Relaxed crystal structures

ZrTe7Se8O32 (P1), relaxed in r2SCANh:
{"group": "P1", "cell": {"a": 7.97, "b": 9.677, "c": 9.746, "alpha": 81.75, "beta": 85.9, "gamma": 85.82}, "sites": [["Zr", "1a", 0.7724, 0.7773, 0.761], ["Te", "1a", 0.6305, 0.8399, 0.418], ["Te", "1a", 0.9857, -0.0122, 0.9916], ["Te", "1a", 0.8714, 0.1145, 0.6283], ["Te", "1a", 0.2616, 0.2483, 0.2464], ["Te", "1a", 0.1225, 0.3329, 0.911], ["Te", "1a", 0.4915, 0.5027, 0.5007], ["Te", "1a", 0.3732, 0.5967, 0.1534], ["Se", "1a", 0.9242, 0.6598, 0.1868], ["Se", "1a", 0.8117, 0.3079, 0.3122], ["Se", "1a", 0.1957, 0.9228, 0.4508], ["Se", "1a", 0.0559, 0.5592, 0.5934], ["Se", "1a", 0.4327, 0.1709, 0.6936], ["Se", "1a", 0.3373, 0.7933, 0.8258], ["Se", "1a", 0.6872, 0.4299, 0.9557], ["Se", "1a", 0.5458, 0.0425, 0.0672], ["O", "1a", 1.0045, 0.6829, 0.7004], ["O", "1a", 0.1336, 0.6801, 0.2048], ["O", "1a", 0.8549, 0.7603, 0.3109], ["O", "1a", 0.6696, 0.7234, 0.5903], ["O", "1a", 0.186, 0.0279, 0.2992], ["O", "1a", 0.7948, 0.1597, 0.4316], ["O", "1a", 0.777, 0.9503, 0.605], ["O", "1a", 0.2701, 0.5756, 0.5938], ["O", "1a", 0.2321, 0.9121, 0.9182], ["O", "1a", 0.3997, 0.9299, 0.4948], ["O", "1a", 0.1117, 0.0318, 0.5654], ["O", "1a", 0.8937, 0.9519, 0.8272], ["O", "1a", 0.4016, 0.2852, 0.5502], ["O", "1a", 0.0267, 0.4075, 0.6956], ["O", "1a", 0.0267, 0.1717, 0.868], ["O", "1a", 0.5364, 0.8386, 0.8471], ["O", "1a", 0.4906, 0.1768, 0.168], ["O", "1a", 0.6417, 0.1904, 0.7156], ["O", "1a", 0.3579, 0.2646, 0.8244], ["O", "1a", 0.1594, 0.2051, 0.0884], ["O", "1a", 0.7118, 0.5735, 0.8416], ["O", "1a", 0.3243, 0.6408, 0.9344], ["O", "1a", 0.2803, 0.4313, 0.1167], ["O", "1a", 0.7584, 0.0748, 0.059], ["O", "1a", 0.7313, 0.4329, 0.4085], ["O", "1a", 0.8879, 0.393, 1.0079], ["O", "1a", 0.6132, 0.5009, 0.101], ["O", "1a", 0.3828, 0.4708, 0.3435], ["O", "1a", 0.8925, 0.7682, 0.0352], ["O", "1a", 0.5318, 0.9003, 0.18], ["O", "1a", 0.5112, 0.6884, 0.3788], ["O", "1a", 0.0168, 0.3378, 0.3199]]}

PbTe8Se7O32 (P1), relaxed in r2SCANh:
{"group": "P1", "cell": {"a": 8.136, "b": 9.749, "c": 9.912, "alpha": 80.71, "beta": 86.29, "gamma": 87.47}, "sites": [["Te", "1a", 0.7483, 0.7508, 0.746], ["Te", "1a", 0.6309, 0.8213, 0.4024], ["Te", "1a", 0.9863, -0.0446, 1.0012], ["Te", "1a", 0.879, 0.0923, 0.6548], ["Te", "1a", 0.2806, 0.2175, 0.2536], ["Te", "1a", 0.1513, 0.31, 0.9168], ["Te", "1a", 0.4867, 0.4874, 0.503], ["Te", "1a", 0.3353, 0.5809, 0.1672], ["Pb", "1a", 0.8647, 0.6068, 0.1772], ["Se", "1a", 0.8636, 0.2646, 0.2985], ["Se", "1a", 0.1841, 0.9144, 0.4698], ["Se", "1a", 0.0858, 0.5274, 0.5891], ["Se", "1a", 0.434, 0.1523, 0.7073], ["Se", "1a", 0.3245, 0.7673, 0.8242], ["Se", "1a", 0.6995, 0.4363, 0.9781], ["Se", "1a", 0.5729, 0.011, 0.0737], ["O", "1a", 1.0174, 0.6561, 0.6702], ["O", "1a", 0.114, 0.6093, 0.2185], ["O", "1a", 0.8175, 0.7267, 0.3356], ["O", "1a", 0.654, 0.7014, 0.5923], ["O", "1a", 0.1694, 0.0174, 0.315], ["O", "1a", 0.7936, 0.1658, 0.4413], ["O", "1a", 0.7712, 0.9363, 0.6134], ["O", "1a", 0.3044, 0.549, 0.6127], ["O", "1a", 0.2442, 0.8943, 0.9048], ["O", "1a", 0.3787, 0.9262, 0.5047], ["O", "1a", 0.0989, 0.0263, 0.5807], ["O", "1a", 0.8998, 0.9586, 0.8276], ["O", "1a", 0.4019, 0.2747, 0.5715], ["O", "1a", 0.0598, 0.3819, 0.7007], ["O", "1a", 0.0206, 0.1691, 0.8868], ["O", "1a", 0.5352, 0.8109, 0.8309], ["O", "1a", 0.5115, 0.1369, 0.1661], ["O", "1a", 0.6335, 0.1644, 0.7361], ["O", "1a", 0.3641, 0.2413, 0.8441], ["O", "1a", 0.18, 0.1832, 0.0955], ["O", "1a", 0.6885, 0.5288, 0.8212], ["O", "1a", 0.3067, 0.6244, 0.944], ["O", "1a", 0.3196, 0.4017, 0.1204], ["O", "1a", 0.7824, 0.0407, 0.0816], ["O", "1a", 0.7873, 0.426, 0.3267], ["O", "1a", 0.8996, 0.444, 1.0236], ["O", "1a", 0.6314, 0.5532, 0.0841], ["O", "1a", 0.3723, 0.4521, 0.3557], ["O", "1a", 0.8884, 0.7739, 0.0206], ["O", "1a", 0.5495, 0.8653, 0.1879], ["O", "1a", 0.485, 0.678, 0.3903], ["O", "1a", 0.0643, 0.2949, 0.3298]]}

ZrTe8Se7O32 (P1), no spin, relaxed in r2SCANh:
{"group": "P1", "cell": {"a": 8.055, "b": 9.888, "c": 9.853, "alpha": 80.5, "beta": 85.78, "gamma": 88.02}, "sites": [["Te", "1a", 0.7483, 0.7508, 0.746], ["Te", "1a", 0.6228, 0.8205, 0.4005], ["Te", "1a", 0.988, -0.0416, 1.0033], ["Te", "1a", 0.8769, 0.0913, 0.655], ["Te", "1a", 0.2835, 0.2211, 0.2545], ["Te", "1a", 0.1475, 0.3135, 0.9161], ["Te", "1a", 0.4825, 0.4963, 0.5021], ["Te", "1a", 0.3331, 0.5801, 0.1636], ["Zr", "1a", 0.8641, 0.6031, 0.1724], ["Se", "1a", 0.8647, 0.2574, 0.3], ["Se", "1a", 0.1941, 0.9197, 0.4695], ["Se", "1a", 0.0804, 0.5291, 0.5889], ["Se", "1a", 0.4326, 0.1565, 0.7037], ["Se", "1a", 0.3213, 0.7686, 0.8232], ["Se", "1a", 0.6943, 0.443, 0.9768], ["Se", "1a", 0.5684, 0.0102, 0.0747], ["O", "1a", 1.0128, 0.6605, 0.6649], ["O", "1a", 0.1028, 0.5792, 0.2077], ["O", "1a", 0.7787, 0.6977, 0.3277], ["O", "1a", 0.6515, 0.7043, 0.5921], ["O", "1a", 0.1758, 0.0214, 0.3139], ["O", "1a", 0.7909, 0.1604, 0.4463], ["O", "1a", 0.773, 0.9336, 0.6154], ["O", "1a", 0.2994, 0.5388, 0.6243], ["O", "1a", 0.2414, 0.893, 0.9057], ["O", "1a", 0.3923, 0.9387, 0.4998], ["O", "1a", 0.1054, 0.0238, 0.583], ["O", "1a", 0.8938, 0.9593, 0.833], ["O", "1a", 0.4107, 0.2803, 0.5681], ["O", "1a", 0.04, 0.3883, 0.7017], ["O", "1a", 0.0138, 0.175, 0.8882], ["O", "1a", 0.5326, 0.8102, 0.8323], ["O", "1a", 0.5087, 0.1381, 0.1626], ["O", "1a", 0.6347, 0.1609, 0.7367], ["O", "1a", 0.3619, 0.2421, 0.8417], ["O", "1a", 0.175, 0.1924, 0.0974], ["O", "1a", 0.6806, 0.5305, 0.8174], ["O", "1a", 0.2986, 0.6258, 0.9422], ["O", "1a", 0.3372, 0.4029, 0.1168], ["O", "1a", 0.7795, 0.0304, 0.0929], ["O", "1a", 0.7839, 0.4147, 0.3139], ["O", "1a", 0.8985, 0.4541, 1.0156], ["O", "1a", 0.6326, 0.566, 0.077], ["O", "1a", 0.365, 0.4601, 0.3565], ["O", "1a", 0.9042, 0.7754, 0.0408], ["O", "1a", 0.5293, 0.8685, 0.1913], ["O", "1a", 0.454, 0.6905, 0.4048], ["O", "1a", 0.0654, 0.2889, 0.3387]]}

AlTe8Se7O32 (P1), relaxed in r2SCANh:
{"group": "P1", "cell": {"a": 8.087, "b": 9.706, "c": 9.876, "alpha": 80.76, "beta": 84.61, "gamma": 85.38}, "sites": [["Te", "1a", 0.7483, 0.7508, 0.746], ["Te", "1a", 0.6343, 0.8399, 0.4078], ["Te", "1a", 0.9976, 0.0142, 0.9753], ["Te", "1a", 0.8669, 0.1028, 0.6345], ["Te", "1a", 0.2485, 0.2426, 0.2375], ["Te", "1a", 0.1335, 0.3558, 0.8963], ["Te", "1a", 0.4996, 0.4988, 0.496], ["Te", "1a", 0.3716, 0.5916, 0.1634], ["Al", "1a", 0.9788, 0.736, 0.2168], ["Se", "1a", 0.809, 0.2991, 0.3159], ["Se", "1a", 0.1791, 0.9229, 0.4467], ["Se", "1a", 0.0607, 0.5515, 0.5717], ["Se", "1a", 0.4252, 0.1691, 0.6917], ["Se", "1a", 0.3031, 0.8031, 0.8269], ["Se", "1a", 0.7008, 0.422, 0.9467], ["Se", "1a", 0.5742, 0.0411, 0.0656], ["O", "1a", 0.9821, 0.6805, 0.6665], ["O", "1a", 0.1583, 0.6436, 0.2499], ["O", "1a", 0.8461, 0.7515, 0.3552], ["O", "1a", 0.6424, 0.7178, 0.5926], ["O", "1a", 0.1629, 0.0247, 0.2903], ["O", "1a", 0.7905, 0.1481, 0.4273], ["O", "1a", 0.7789, 0.9348, 0.6094], ["O", "1a", 0.2651, 0.5858, 0.5707], ["O", "1a", 0.2333, 0.9452, 0.9156], ["O", "1a", 0.3758, 0.9314, 0.4795], ["O", "1a", 0.0973, 0.0368, 0.5578], ["O", "1a", 0.905, 0.9746, 0.8213], ["O", "1a", 0.4108, 0.2862, 0.5473], ["O", "1a", 0.0485, 0.4073, 0.6904], ["O", "1a", 0.0295, 0.1983, 0.8562], ["O", "1a", 0.5079, 0.8299, 0.8305], ["O", "1a", 0.4888, 0.1647, 0.1611], ["O", "1a", 0.6301, 0.1676, 0.72], ["O", "1a", 0.3603, 0.2686, 0.8177], ["O", "1a", 0.1548, 0.214, 0.0768], ["O", "1a", 0.6822, 0.539, 0.7995], ["O", "1a", 0.2716, 0.6642, 0.9456], ["O", "1a", 0.2905, 0.4286, 0.1165], ["O", "1a", 0.7794, 0.0949, 0.0619], ["O", "1a", 0.738, 0.4211, 0.4186], ["O", "1a", 0.9077, 0.4316, 0.9751], ["O", "1a", 0.6263, 0.512, 0.0717], ["O", "1a", 0.4119, 0.4604, 0.3362], ["O", "1a", 0.9473, 0.8283, 0.0603], ["O", "1a", 0.5773, 0.894, 0.1771], ["O", "1a", 0.522, 0.6858, 0.373], ["O", "1a", 0.0157, 0.3263, 0.3156]]}

SiTe8Se7O32 (P1), relaxed in r2SCANh:
{"group": "P1", "cell": {"a": 8.084, "b": 9.791, "c": 9.786, "alpha": 80.23, "beta": 84.64, "gamma": 84.53}, "sites": [["Te", "1a", 0.7483, 0.7508, 0.746], ["Te", "1a", 0.6221, 0.84, 0.4031], ["Te", "1a", 0.9987, 0.0068, 0.989], ["Te", "1a", 0.8703, 0.0964, 0.6454], ["Te", "1a", 0.2494, 0.2489, 0.2407], ["Te", "1a", 0.1233, 0.3484, 0.8966], ["Te", "1a", 0.496, 0.4971, 0.4975], ["Te", "1a", 0.3765, 0.5909, 0.1536], ["Si", "1a", 0.9654, 0.7154, 0.2096], ["Se", "1a", 0.805, 0.2976, 0.3194], ["Se", "1a", 0.1889, 0.9204, 0.4482], ["Se", "1a", 0.0544, 0.5446, 0.5666], ["Se", "1a", 0.4312, 0.1693, 0.6957], ["Se", "1a", 0.3119, 0.7981, 0.8209], ["Se", "1a", 0.6855, 0.4226, 0.9501], ["Se", "1a", 0.5588, 0.0441, 0.0698], ["O", "1a", 0.9793, 0.675, 0.6585], ["O", "1a", 0.136, 0.6334, 0.2427], ["O", "1a", 0.8406, 0.7291, 0.3393], ["O", "1a", 0.6433, 0.7191, 0.5905], ["O", "1a", 0.169, 0.0302, 0.2977], ["O", "1a", 0.7951, 0.147, 0.4325], ["O", "1a", 0.7769, 0.935, 0.6158], ["O", "1a", 0.2592, 0.5754, 0.5696], ["O", "1a", 0.2343, 0.9273, 0.9139], ["O", "1a", 0.3919, 0.9304, 0.4795], ["O", "1a", 0.1077, 0.0185, 0.5712], ["O", "1a", 0.9028, 0.9696, 0.8326], ["O", "1a", 0.4155, 0.2845, 0.5482], ["O", "1a", 0.0381, 0.4011, 0.6869], ["O", "1a", 0.0276, 0.1901, 0.8619], ["O", "1a", 0.5164, 0.83, 0.8272], ["O", "1a", 0.4812, 0.167, 0.1714], ["O", "1a", 0.6359, 0.1712, 0.7273], ["O", "1a", 0.3573, 0.2683, 0.8203], ["O", "1a", 0.1559, 0.2172, 0.0808], ["O", "1a", 0.6711, 0.5369, 0.8019], ["O", "1a", 0.2925, 0.6526, 0.9367], ["O", "1a", 0.2955, 0.429, 0.1119], ["O", "1a", 0.7613, 0.0827, 0.0691], ["O", "1a", 0.7318, 0.4183, 0.4236], ["O", "1a", 0.8903, 0.4214, 0.9822], ["O", "1a", 0.6147, 0.5223, 0.0749], ["O", "1a", 0.4115, 0.4623, 0.3338], ["O", "1a", 0.9327, 0.7961, 0.0622], ["O", "1a", 0.5495, 0.8955, 0.1829], ["O", "1a", 0.5114, 0.6874, 0.3744], ["O", "1a", 0.0084, 0.3309, 0.3146]]}

SnTe8Se7O32 (P1), relaxed in r2SCANh:
{"group": "P1", "cell": {"a": 8.462, "b": 9.479, "c": 9.713, "alpha": 82.4, "beta": 86.38, "gamma": 85.05}, "sites": [["Te", "1a", 0.7483, 0.7508, 0.746], ["Te", "1a", 0.6197, 0.8011, 0.4035], ["Te", "1a", 0.9668, -0.0482, 1.008], ["Te", "1a", 0.8693, 0.0871, 0.6531], ["Te", "1a", 0.2497, 0.2182, 0.2539], ["Te", "1a", 0.1389, 0.3085, 0.9076], ["Te", "1a", 0.4434, 0.4755, 0.5235], ["Te", "1a", 0.3244, 0.5723, 0.1709], ["Sn", "1a", 0.8853, 0.5933, 0.1752], ["Se", "1a", 0.7391, 0.3015, 0.3456], ["Se", "1a", 0.1702, 0.9131, 0.4757], ["Se", "1a", 0.0191, 0.5376, 0.5848], ["Se", "1a", 0.408, 0.1247, 0.703], ["Se", "1a", 0.2768, 0.7721, 0.8481], ["Se", "1a", 0.7146, 0.433, 0.9886], ["Se", "1a", 0.5186, 0.0103, 0.0898], ["O", "1a", 0.9587, 0.6583, 0.7104], ["O", "1a", 0.1109, 0.5948, 0.2286], ["O", "1a", 0.8018, 0.7063, 0.3283], ["O", "1a", 0.6571, 0.6884, 0.5948], ["O", "1a", 0.1678, 0.0109, 0.3155], ["O", "1a", 0.8222, 0.1512, 0.4289], ["O", "1a", 0.8034, 0.9162, 0.5983], ["O", "1a", 0.2043, 0.5898, 0.5595], ["O", "1a", 0.1907, 0.8918, 0.9645], ["O", "1a", 0.3548, 0.9097, 0.5189], ["O", "1a", 0.0892, 0.045, 0.5835], ["O", "1a", 0.9031, 0.9458, 0.825], ["O", "1a", 0.388, 0.2493, 0.5625], ["O", "1a", 0.0424, 0.3831, 0.6865], ["O", "1a", 0.014, 0.1677, 0.8751], ["O", "1a", 0.4605, 0.8132, 0.8518], ["O", "1a", 0.4574, 0.1273, 0.2248], ["O", "1a", 0.5994, 0.1105, 0.7332], ["O", "1a", 0.3469, 0.2346, 0.8361], ["O", "1a", 0.1611, 0.1806, 0.0905], ["O", "1a", 0.6819, 0.5305, 0.8365], ["O", "1a", 0.2662, 0.6162, 0.9565], ["O", "1a", 0.3241, 0.3875, 0.1165], ["O", "1a", 0.7037, 0.0538, 0.0705], ["O", "1a", 0.6663, 0.3921, 0.4827], ["O", "1a", 0.9116, 0.4519, 1.0143], ["O", "1a", 0.6582, 0.5422, 0.1155], ["O", "1a", 0.3692, 0.4348, 0.3562], ["O", "1a", 0.9001, 0.7611, 0.0304], ["O", "1a", 0.5259, 0.8536, 0.1926], ["O", "1a", 0.4839, 0.6558, 0.3959], ["O", "1a", -0.0992, 0.3971, 0.3035]]}

GeTe7Se8O32 (P1), relaxed in r2SCANh:
{"group": "P1", "cell": {"a": 8.009, "b": 9.647, "c": 9.91, "alpha": 79.74, "beta": 83.6, "gamma": 84.66}, "sites": [["Ge", "1a", 0.7362, 0.7532, 0.7166], ["Te", "1a", 0.6233, 0.8463, 0.3972], ["Te", "1a", 0.9995, -0.0001, 0.994], ["Te", "1a", 0.8772, 0.0892, 0.6559], ["Te", "1a", 0.2473, 0.2517, 0.2413], ["Te", "1a", 0.125, 0.3505, 0.9006], ["Te", "1a", 0.4961, 0.5017, 0.489], ["Te", "1a", 0.3759, 0.6011, 0.1495], ["Se", "1a", 0.9335, 0.6692, 0.1969], ["Se", "1a", 0.8066, 0.2974, 0.3231], ["Se", "1a", 0.1796, 0.9171, 0.4456], ["Se", "1a", 0.0347, 0.5689, 0.5938], ["Se", "1a", 0.4379, 0.167, 0.6951], ["Se", "1a", 0.3561, 0.7975, 0.82], ["Se", "1a", 0.6915, 0.4348, 0.9441], ["Se", "1a", 0.5665, 0.0487, 0.0631], ["O", "1a", 0.9594, 0.6923, 0.7037], ["O", "1a", 0.1399, 0.6818, 0.221], ["O", "1a", 0.8595, 0.7666, 0.3226], ["O", "1a", 0.6456, 0.7171, 0.5733], ["O", "1a", 0.1607, 0.0342, 0.3001], ["O", "1a", 0.793, 0.151, 0.4391], ["O", "1a", 0.7788, 0.9316, 0.6223], ["O", "1a", 0.2378, 0.5997, 0.5823], ["O", "1a", 0.272, 0.9247, 0.9066], ["O", "1a", 0.3864, 0.9221, 0.4718], ["O", "1a", 0.1106, 0.0146, 0.5722], ["O", "1a", 0.9111, 0.9621, 0.8367], ["O", "1a", 0.4286, 0.2799, 0.5457], ["O", "1a", 0.0248, 0.4129, 0.702], ["O", "1a", 0.0276, 0.1884, 0.87], ["O", "1a", 0.5704, 0.8231, 0.8338], ["O", "1a", 0.4888, 0.1797, 0.1532], ["O", "1a", 0.6408, 0.1718, 0.7324], ["O", "1a", 0.3565, 0.2704, 0.8138], ["O", "1a", 0.1508, 0.2183, 0.086], ["O", "1a", 0.6853, 0.5644, 0.8065], ["O", "1a", 0.3238, 0.6486, 0.9344], ["O", "1a", 0.2758, 0.4403, 0.1188], ["O", "1a", 0.7776, 0.0798, 0.0732], ["O", "1a", 0.7278, 0.4296, 0.4192], ["O", "1a", 0.8935, 0.4247, 0.9877], ["O", "1a", 0.613, 0.5127, 0.0817], ["O", "1a", 0.3925, 0.4691, 0.3375], ["O", "1a", 0.9099, 0.7854, 0.052], ["O", "1a", 0.5432, 0.9026, 0.1782], ["O", "1a", 0.5283, 0.6861, 0.3587], ["O", "1a", 0.0113, 0.3358, 0.3213]]}

HfTe7Se8O32 (P1), relaxed in r2SCANh:
{"group": "P1", "cell": {"a": 7.973, "b": 9.668, "c": 9.775, "alpha": 81.87, "beta": 85.73, "gamma": 85.86}, "sites": [["Hf", "1a", 0.7713, 0.7792, 0.7586], ["Te", "1a", 0.629, 0.8398, 0.4196], ["Te", "1a", 0.9846, -0.0136, 0.9919], ["Te", "1a", 0.8708, 0.1159, 0.6271], ["Te", "1a", 0.2613, 0.2485, 0.2454], ["Te", "1a", 0.1213, 0.3322, 0.9112], ["Te", "1a", 0.4894, 0.5024, 0.5015], ["Te", "1a", 0.374, 0.5967, 0.1553], ["Se", "1a", 0.9251, 0.6605, 0.1924], ["Se", "1a", 0.8106, 0.3089, 0.3128], ["Se", "1a", 0.1933, 0.9237, 0.4503], ["Se", "1a", 0.0535, 0.5601, 0.5934], ["Se", "1a", 0.431, 0.1715, 0.6936], ["Se", "1a", 0.3396, 0.793, 0.8272], ["Se", "1a", 0.6874, 0.433, 0.9563], ["Se", "1a", 0.545, 0.0414, 0.0679], ["O", "1a", 1.0025, 0.6864, 0.6975], ["O", "1a", 0.1346, 0.6797, 0.21], ["O", "1a", 0.856, 0.7599, 0.3181], ["O", "1a", 0.6659, 0.7244, 0.592], ["O", "1a", 0.1858, 0.0273, 0.2984], ["O", "1a", 0.7954, 0.1603, 0.4323], ["O", "1a", 0.7773, 0.951, 0.6051], ["O", "1a", 0.2679, 0.5763, 0.5932], ["O", "1a", 0.2329, 0.9107, 0.92], ["O", "1a", 0.3965, 0.9298, 0.4951], ["O", "1a", 0.1097, 0.0357, 0.5629], ["O", "1a", 0.8939, 0.9476, 0.829], ["O", "1a", 0.3995, 0.2854, 0.5504], ["O", "1a", 0.0237, 0.4095, 0.697], ["O", "1a", 0.0271, 0.171, 0.8672], ["O", "1a", 0.5383, 0.841, 0.8467], ["O", "1a", 0.49, 0.1767, 0.1682], ["O", "1a", 0.6398, 0.1914, 0.7142], ["O", "1a", 0.3567, 0.2661, 0.8238], ["O", "1a", 0.1595, 0.2052, 0.0879], ["O", "1a", 0.7183, 0.5791, 0.8473], ["O", "1a", 0.329, 0.6406, 0.9357], ["O", "1a", 0.2806, 0.4318, 0.1174], ["O", "1a", 0.7571, 0.0749, 0.0575], ["O", "1a", 0.7303, 0.4331, 0.4101], ["O", "1a", 0.8857, 0.3899, 1.0096], ["O", "1a", 0.6136, 0.5005, 0.1034], ["O", "1a", 0.3832, 0.4701, 0.3439], ["O", "1a", 0.8934, 0.7694, 0.0427], ["O", "1a", 0.533, 0.8996, 0.1811], ["O", "1a", 0.5111, 0.6879, 0.3797], ["O", "1a", 0.0152, 0.3395, 0.3187]]}

TiTe7Se8O32 (P1), relaxed in r2SCANh:
{"group": "P1", "cell": {"a": 8.044, "b": 9.726, "c": 9.912, "alpha": 79.64, "beta": 83.66, "gamma": 84.43}, "sites": [["Ti", "1a", 0.7378, 0.7599, 0.7154], ["Te", "1a", 0.6157, 0.8474, 0.3878], ["Te", "1a", 1.0026, -0.0056, 0.9912], ["Te", "1a", 0.8768, 0.0972, 0.6525], ["Te", "1a", 0.2434, 0.2508, 0.245], ["Te", "1a", 0.1218, 0.3455, 0.9054], ["Te", "1a", 0.4897, 0.5006, 0.495], ["Te", "1a", 0.3728, 0.5958, 0.1559], ["Se", "1a", 0.9331, 0.6656, 0.1934], ["Se", "1a", 0.8042, 0.2969, 0.321], ["Se", "1a", 0.1763, 0.9205, 0.4469], ["Se", "1a", 0.0472, 0.5594, 0.5844], ["Se", "1a", 0.4345, 0.1724, 0.7018], ["Se", "1a", 0.3345, 0.7971, 0.8225], ["Se", "1a", 0.688, 0.4351, 0.9529], ["Se", "1a", 0.5587, 0.0498, 0.067], ["O", "1a", 0.9732, 0.6891, 0.6755], ["O", "1a", 0.1353, 0.6765, 0.2275], ["O", "1a", 0.849, 0.766, 0.314], ["O", "1a", 0.6478, 0.7203, 0.5768], ["O", "1a", 0.1566, 0.0347, 0.3004], ["O", "1a", 0.7947, 0.1535, 0.4424], ["O", "1a", 0.7808, 0.9396, 0.6228], ["O", "1a", 0.2562, 0.5824, 0.5824], ["O", "1a", 0.2459, 0.9197, 0.9194], ["O", "1a", 0.3837, 0.925, 0.4702], ["O", "1a", 0.1091, 0.0212, 0.5709], ["O", "1a", 0.9112, 0.9628, 0.8335], ["O", "1a", 0.419, 0.2847, 0.5522], ["O", "1a", 0.0247, 0.4113, 0.7003], ["O", "1a", 0.0389, 0.1825, 0.8674], ["O", "1a", 0.5374, 0.8347, 0.8216], ["O", "1a", 0.4852, 0.1746, 0.1641], ["O", "1a", 0.6387, 0.1758, 0.7323], ["O", "1a", 0.359, 0.2767, 0.8208], ["O", "1a", 0.1575, 0.2153, 0.0858], ["O", "1a", 0.7092, 0.5809, 0.8371], ["O", "1a", 0.3215, 0.6465, 0.9358], ["O", "1a", 0.2733, 0.4381, 0.122], ["O", "1a", 0.7645, 0.0787, 0.0657], ["O", "1a", 0.7249, 0.4284, 0.4106], ["O", "1a", 0.8855, 0.3983, 1.0036], ["O", "1a", 0.6093, 0.4998, 0.0981], ["O", "1a", 0.3864, 0.4687, 0.3426], ["O", "1a", 0.9201, 0.7785, 0.045], ["O", "1a", 0.5411, 0.8995, 0.1832], ["O", "1a", 0.5165, 0.6864, 0.3635], ["O", "1a", 0.0095, 0.3353, 0.3168]]}
